Relaxed crystal structures

Ba2EuBiO6 (R-3), relaxed in r2SCAN:
{"group": "R-3", "cell": {"a": 6.161, "c": 14.846}, "sites": [["Ba", "6c", 0, 0, 0.2513], ["Eu", "3a", 0, 0, 0], ["Bi", "3b", 0, 0, 0.5], ["O", "18f", 0.2279, 0.3487, 0.0856]]}

Ba3EuO3Cl3 (R3), relaxed in r2SCAN:
{"group": "R3", "cell": {"a": 6.884, "c": 18.771}, "sites": [["Eu", "3a", 0, 0, 0], ["Ba", "3a", 0, 0, 0.1734], ["Ba", "3a", 0, 0, 0.431], ["Ba", "3a", 0, 0, 0.7109], ["O", "9b", 0.261, 0.2679, 0.0666], ["Cl", "9b", 0.343, 0.0861, 0.8991]]}

Ba2EuAsO6 (Fm-3m), relaxed in r2SCAN:
{"group": "Fm-3m", "cell": {"a": 8.273}, "sites": [["Ba", "8c", 0.25, 0.25, 0.25], ["Eu", "4a", 0, 0, 0], ["As", "4b", 0.5, 0.5, 0.5], ["O", "24e", 0.2753, 0, 0]]}

Ba2EuBiO6 (C2/m), relaxed in r2SCAN:
{"group": "C2/m", "cell": {"a": 10.55, "b": 6.128, "c": 6.154, "beta": 125.11}, "sites": [["Ba", "4i", 0.2484, 0, 0.7431], ["Eu", "2a", 0, 0, 0], ["Bi", "2d", 0, 0.5, 0.5], ["O", "4i", 0.2602, 0, 0.1988], ["O", "8j", 0.034, 0.2582, 0.2952]]}
